Relaxed structures: R-3m Ti8C5(01-12) on I4/mmm Hf3Te2(001)

2 cells of Ti8C5(01-12) on 5 of Hf3Te2(001), with [20-2-1] along [2-10]; the film is strained by −4.2% and −4.9% in the plane and +3.0% along its normal. The learned potential PET-MAD placed the film on the substrate, for up to three pairs of terminations. DFT then relaxed up to 6 Å on each side of the interface, with the rest of the substrate held and the rest of the film rigid, and the same atoms of each slab alone.

The interface (30 C, 30 Hf, 20 Te and 48 Ti atoms), relaxed in r2SCAN+rVV10:
128
Lattice="3.6801 7.3601 0 -7.3601 3.6801 0 0 0 43.2" pbc="T T F"
Te -1.835 1.838 7.178
Te -5.515 5.519 7.178
Te -1.835 5.519 7.178
Te 1.845 5.519 7.178
Te -1.835 9.198 7.178
Hf -7.358 3.678 8.5
Hf -3.678 3.678 8.5
Hf 0.002 3.678 8.5
Hf -3.678 7.358 8.5
Hf 0.002 7.358 8.5
Hf -1.838 1.838 10.184
Hf -5.518 5.518 10.184
Hf -1.838 5.518 10.184
Hf 1.842 5.518 10.184
Hf -1.838 9.198 10.184
Hf 0 0 11.884
Hf -3.68 3.68 11.884
Hf 0 3.68 11.884
Hf -3.68 7.36 11.884
Hf 0 7.36 11.884
Te -1.84 1.84 13.198
Te -5.52 5.52 13.198
Te -1.84 5.52 13.198
Te 1.84 5.52 13.198
Te -1.84 9.2 13.198
Te 0 0 16.282
Te -3.68 3.68 16.282
Te 0 3.68 16.282
Te -3.68 7.36 16.282
Te 0 7.36 16.282
Hf -1.84 1.84 17.596
Hf -5.52 5.52 17.596
Hf -1.84 5.52 17.596
Hf 1.84 5.52 17.596
Hf -1.84 9.2 17.596
Hf -3.666 3.676 19.311
Hf 0.005 3.691 19.264
Hf -3.691 7.338 19.258
Hf 0.002 7.353 19.291
Hf 3.671 7.35 19.343
Hf -1.828 1.821 20.991
Hf -5.54 5.475 20.958
Hf -1.838 5.5 21.003
Hf 1.835 5.535 20.969
Hf -1.841 9.2 20.955
Te 0.049 3.667 22.206
Te -3.732 7.362 22.173
Te -0.021 7.371 22.298
Te -3.7 3.667 22.377
Te -3.624 10.959 22.553
Ti 1.803 7.964 24.602
Ti -3.67 6.1 24.658
C -0.93 2.362 24.926
C -5.487 6.962 24.908
C -2.726 7.9 24.91
Ti -1.798 9.711 24.935
Ti -2.731 3.296 25.043
Ti 0.033 4.183 24.969
Ti -6.451 5.165 24.998
Ti -0.903 7.012 25.019
Ti -4.57 8.799 24.991
C 0.019 8.843 24.966
Ti -5.515 6.991 27.04
Ti -2.745 7.916 27.038
Ti -0.901 2.397 27.06
C -2.744 3.298 27.145
C 0.012 4.232 27.126
C -6.433 5.152 27.112
C -0.907 6.995 27.132
C -4.582 8.816 27.117
Ti 0.001 8.835 27.058
C -1.832 9.759 27.107
Ti -4.588 4.228 27.209
Ti -1.825 5.145 27.222
Ti 0.936 6.059 27.209
Ti -3.67 10.662 27.203
Ti -1.839 9.772 29.247
Ti -2.76 3.339 29.348
C -4.597 4.246 29.337
Ti 0.006 4.247 29.251
Ti -6.43 5.153 29.33
C -1.834 5.167 29.342
C 0.927 6.083 29.338
Ti -0.908 6.994 29.336
Ti -4.596 8.856 29.337
C -3.676 10.688 29.331
Ti -3.674 6.085 29.428
Ti 1.844 7.924 29.429
Ti -4.593 4.271 31.459
Ti -1.853 5.196 31.459
C -3.681 6.101 31.548
Ti 0.927 6.111 31.459
C 1.839 7.941 31.548
Ti -3.693 10.716 31.459
C -2.759 3.344 31.559
C -6.439 5.18 31.563
C -0.919 7.02 31.563
C -4.599 8.864 31.559
Ti -0.928 2.411 31.661
Ti -5.506 7.017 31.66
Ti -2.768 7.931 31.661
Ti 0.014 8.857 31.66
Ti -2.766 3.356 33.734
Ti -6.446 5.196 33.746
Ti -3.685 6.116 33.698
Ti -0.926 7.036 33.746
Ti 1.835 7.956 33.698
Ti -4.606 8.876 33.734
C -0.928 2.434 33.777
Ti -0.007 4.279 33.812
C -5.524 7.035 33.776
C -2.768 7.954 33.777
C -0.003 8.874 33.776
Ti -1.847 9.799 33.812
Ti -0.915 2.478 35.856
Ti -5.561 7.062 35.853
Ti -2.755 7.998 35.856
Ti -0.041 8.902 35.853
Ti -4.621 4.26 35.952
C -0.015 4.3 35.956
Ti -1.824 5.193 35.952
Ti 0.899 6.1 35.952
C -1.855 9.82 35.956
Ti -3.664 10.713 35.952
C -2.773 3.373 36.102
C -6.444 5.195 36.094
C -0.924 7.035 36.094
C -4.612 8.893 36.102

The strained slab of R-3m Ti8C5(01-12) alone (30 C and 48 Ti atoms), relaxed in r2SCAN+rVV10:
78
Lattice="3.6801 7.3601 0 -7.3601 3.6801 0 0 0 25.6" pbc="T T F"
C -0.903 2.348 7.158
Ti -3.677 6.081 7.191
C -5.496 6.951 7.158
C -2.743 7.868 7.158
Ti 1.843 7.921 7.191
C 0.024 8.791 7.158
Ti 0.032 4.153 7.319
Ti -1.808 9.673 7.319
Ti -2.736 3.259 7.367
Ti -6.427 5.13 7.363
Ti -0.907 6.97 7.363
Ti -4.577 8.779 7.367
Ti -0.902 2.365 9.367
Ti -5.508 6.963 9.367
Ti -2.742 7.886 9.367
Ti 0.012 8.803 9.367
C -2.741 3.274 9.475
Ti -4.584 4.185 9.545
C 0.016 4.201 9.455
C -6.425 5.124 9.463
Ti -1.814 5.108 9.545
Ti 0.937 6.025 9.545
C -0.905 6.964 9.463
C -4.581 8.794 9.475
C -1.824 9.721 9.455
Ti -3.654 10.628 9.545
Ti 0.012 4.215 11.576
Ti -1.829 9.735 11.576
Ti -2.752 3.307 11.666
C -4.59 4.216 11.674
Ti -6.424 5.122 11.661
C -1.828 5.137 11.674
C 0.93 6.056 11.674
Ti -0.904 6.962 11.661
Ti -4.592 8.827 11.666
C -3.668 10.657 11.674
Ti -3.671 6.059 11.76
Ti 1.849 7.899 11.76
Ti -4.588 4.242 13.791
Ti -1.848 5.167 13.791
Ti 0.932 6.082 13.791
Ti -3.688 10.687 13.791
C -2.754 3.315 13.891
C -6.434 5.151 13.895
C -3.676 6.072 13.88
C -0.914 6.991 13.895
C 1.844 7.912 13.88
C -4.594 8.835 13.891
Ti -0.923 2.382 13.993
Ti -5.501 6.988 13.992
Ti -2.763 7.902 13.993
Ti 0.019 8.828 13.992
Ti -3.68 6.087 16.029
Ti 1.84 7.927 16.029
C -0.923 2.405 16.109
Ti -2.761 3.327 16.066
Ti -0.002 4.25 16.143
Ti -6.441 5.167 16.078
C -5.519 7.006 16.107
Ti -0.921 7.007 16.078
C -2.763 7.925 16.109
Ti -4.601 8.848 16.066
C 0.002 8.846 16.107
Ti -1.842 9.77 16.143
Ti -0.91 2.449 18.188
Ti -5.556 7.034 18.184
Ti -2.75 7.969 18.188
Ti -0.036 8.874 18.184
Ti -4.616 4.231 18.284
C -0.01 4.271 18.288
Ti -1.819 5.164 18.284
Ti 0.904 6.071 18.284
C -1.85 9.791 18.288
Ti -3.659 10.684 18.284
C -2.768 3.344 18.434
C -6.439 5.167 18.426
C -0.919 7.006 18.426
C -4.608 8.864 18.434

The interface (30 C, 30 Hf, 20 Te and 48 Ti atoms), relaxed in r2SCAN+rVV10:
128
Lattice="3.6801 7.3601 0 -7.3601 3.6801 0 0 0 43.2" pbc="T T F"
Te -1.835 1.838 7.093
Te -5.515 5.519 7.093
Te -1.835 5.519 7.093
Te 1.845 5.519 7.093
Te -1.835 9.198 7.093
Hf -7.358 3.678 8.415
Hf -3.678 3.678 8.415
Hf 0.002 3.678 8.415
Hf -3.678 7.358 8.415
Hf 0.002 7.358 8.415
Hf -1.838 1.838 10.099
Hf -5.518 5.518 10.099
Hf -1.838 5.518 10.099
Hf 1.842 5.518 10.099
Hf -1.838 9.198 10.099
Hf 0 0 11.799
Hf -3.68 3.68 11.799
Hf 0 3.68 11.799
Hf -3.68 7.36 11.799
Hf 0 7.36 11.799
Te -1.84 1.84 13.114
Te -5.52 5.52 13.114
Te -1.84 5.52 13.114
Te 1.84 5.52 13.114
Te -1.84 9.2 13.114
Te 0 0 16.197
Te -3.68 3.68 16.197
Te 0 3.68 16.197
Te -3.68 7.36 16.197
Te 0 7.36 16.197
Hf -1.84 1.84 17.511
Hf -5.52 5.52 17.511
Hf -1.84 5.52 17.511
Hf 1.84 5.52 17.511
Hf -1.84 9.2 17.511
Hf 0.002 0.013 19.202
Hf 0.026 3.67 19.197
Hf -0.009 7.337 19.195
Hf -3.668 7.362 19.202
Hf -3.686 3.679 19.259
Hf -1.868 1.864 20.874
Hf -5.468 5.512 20.895
Hf -1.863 5.465 20.893
Hf 1.861 5.502 20.911
Hf -1.831 9.225 20.878
Te -0.039 7.327 22.147
Te -0.021 0.064 22.176
Te 0.038 3.638 22.186
Te -3.612 7.39 22.208
Te -3.682 3.611 22.533
Ti -5.739 4.534 24.725
Ti -2.912 5.499 24.731
Ti -0.184 6.394 24.842
Ti 2.614 7.307 24.858
C -0.171 1.755 25.035
C -4.773 6.303 25.025
C -1.987 7.277 25.041
C 0.774 8.182 25.049
C -2.926 10.052 25.036
Ti -1.985 2.672 25.14
Ti 0.731 3.58 25.127
C -1.116 4.57 25.061
Ti -3.824 8.181 25.137
Ti -1.09 9.097 25.149
Ti -0.16 1.768 27.167
C -2.008 2.688 27.225
C 0.753 3.609 27.22
Ti -1.089 4.528 27.238
Ti -4.767 6.361 27.233
Ti -2.011 7.283 27.172
C -3.849 8.203 27.223
C -1.086 9.127 27.228
Ti -2.926 10.048 27.239
Ti -3.849 3.607 27.305
Ti 1.674 5.445 27.306
Ti 0.757 8.207 27.253
Ti -2.014 2.703 29.337
Ti 0.752 3.625 29.336
Ti -3.857 8.222 29.336
Ti -1.09 9.145 29.338
C -4.77 6.375 29.447
C -3.849 3.616 29.454
C -1.088 4.533 29.466
C 1.67 5.457 29.458
C 0.749 8.217 29.455
C -2.93 10.055 29.465
Ti -5.684 4.53 29.558
Ti -2.931 5.447 29.558
Ti -0.164 6.37 29.562
Ti 2.588 7.288 29.563
Ti -3.858 3.643 31.59
Ti 1.662 5.483 31.59
C -5.697 4.555 31.676
Ti -1.099 4.566 31.69
C -2.938 5.475 31.677
Ti -4.774 6.387 31.678
C -0.176 6.395 31.676
C 2.583 7.315 31.677
Ti 0.746 8.227 31.678
Ti -2.939 10.087 31.69
Ti -0.176 1.79 31.78
Ti -2.016 7.31 31.78
Ti -5.713 4.571 33.792
Ti -2.936 5.497 33.794
Ti -0.193 6.411 33.792
Ti 2.584 7.337 33.794
C -0.18 1.803 33.91
Ti -2.011 2.721 33.948
C -1.098 4.556 33.881
C -4.784 6.415 33.886
C -2.02 7.323 33.91
Ti -3.851 8.241 33.948
C 0.736 8.255 33.886
C -2.938 10.076 33.881
Ti 0.734 3.637 33.95
Ti -1.106 9.157 33.95
Ti -0.196 1.848 36.026
Ti -1.099 4.554 35.957
Ti -4.788 6.426 35.965
Ti -2.036 7.368 36.026
Ti 0.732 8.266 35.965
Ti -2.939 10.075 35.957
Ti -3.85 3.611 36.139
Ti 1.67 5.451 36.139
C -2.03 2.734 36.191
C 0.739 3.656 36.192
C -3.87 8.255 36.191
C -1.101 9.177 36.192

The strained slab of R-3m Ti8C5(01-12) alone (30 C and 48 Ti atoms), relaxed in r2SCAN+rVV10:
78
Lattice="3.6801 7.3601 0 -7.3601 3.6801 0 0 0 25.6" pbc="T T F"
C -0.141 1.727 7.217
Ti -5.689 4.502 7.219
C -1.065 4.499 7.156
Ti -2.888 5.435 7.219
C -4.736 6.311 7.163
Ti -0.169 6.342 7.219
C -1.981 7.247 7.217
Ti 2.632 7.275 7.218
C 0.784 8.151 7.163
C -2.905 10.02 7.156
Ti -1.961 2.638 7.375
Ti 0.767 3.547 7.375
Ti -3.8 8.158 7.375
Ti -1.073 9.068 7.375
Ti -0.144 1.735 9.399
Ti -1.984 7.255 9.399
C -1.986 2.659 9.462
Ti -3.824 3.574 9.536
C 0.775 3.58 9.462
Ti -1.066 4.5 9.483
Ti 1.697 5.414 9.536
Ti -4.745 6.339 9.496
C -3.826 8.179 9.462
Ti 0.775 8.179 9.496
C -1.065 9.1 9.462
Ti -2.906 10.02 9.483
Ti -1.998 2.683 11.578
Ti 0.77 3.605 11.578
Ti -3.838 8.203 11.578
Ti -1.069 9.125 11.578
C -3.833 3.603 11.697
C -1.07 4.514 11.703
C 1.687 5.443 11.697
C -4.751 6.357 11.697
C 0.769 8.197 11.697
C -2.91 10.034 11.703
Ti -5.669 4.512 11.811
Ti -2.911 5.432 11.812
Ti -0.149 6.353 11.811
Ti 2.61 7.272 11.812
Ti -3.838 3.622 13.832
Ti 1.682 5.462 13.832
C -5.677 4.533 13.918
Ti -1.08 4.545 13.932
C -2.918 5.454 13.92
Ti -4.755 6.365 13.921
C -0.157 6.373 13.918
C 2.602 7.294 13.92
Ti 0.765 8.205 13.921
Ti -2.92 10.065 13.932
Ti -0.157 1.768 14.022
Ti -1.996 7.288 14.022
Ti -5.693 4.55 16.034
Ti -2.917 5.476 16.036
Ti -0.173 6.39 16.034
Ti 2.604 7.315 16.036
C -1.079 4.535 16.123
C -4.765 6.393 16.128
C 0.755 8.233 16.128
C -2.919 10.055 16.123
C -0.16 1.782 16.152
Ti -1.991 2.7 16.19
Ti 0.753 3.616 16.192
C -2 7.302 16.152
Ti -3.831 8.22 16.19
Ti -1.087 9.136 16.192
Ti -1.079 4.533 18.2
Ti -4.768 6.405 18.207
Ti 0.752 8.245 18.207
Ti -2.919 10.053 18.2
Ti -0.176 1.826 18.269
Ti -2.016 7.346 18.269
C -2.011 2.713 18.433
Ti -3.831 3.59 18.382
C 0.758 3.635 18.434
Ti 1.689 5.43 18.382
C -3.851 8.233 18.433
C -1.082 9.155 18.434
